Relaxed structures from a DFT study of gaseous AsH(OH); name: hydrido(hydroxo)arsenic

They can include metastable forms and fragments. An ion may have rearranged or come apart. Learned potentials proposed many of the starting structures.

The neutral form of AsH(OH) (1 As, 2 H and 1 O atoms, doublet), relaxed in ωB97X-D3(BJ):
4
pbc="F F F"
As 0.66 0.675 -0.242
H 1.563 -0.538 -0.418
O -0.73 -0.348 0.241
H -1.493 0.21 0.42

The cation of AsH(OH) (1 As, 2 H and 1 O atoms, charge +1, singlet), relaxed in ωB97X-D3(BJ):
4
pbc="F F F"
As 0.742 0.533 -0.279
H 1.434 -0.823 -0.342
O -0.717 -0.161 0.232
H -1.459 0.45 0.389

The anion of AsH(OH) (1 As, 2 H and 1 O atoms, charge -1, singlet), relaxed in ωB97X-D3(BJ):
4
pbc="F F F"
As 0.841 0.649 0.12
H 1.316 -0.494 -0.804
O -0.756 -0.203 0.673
H -1.401 0.048 0.011
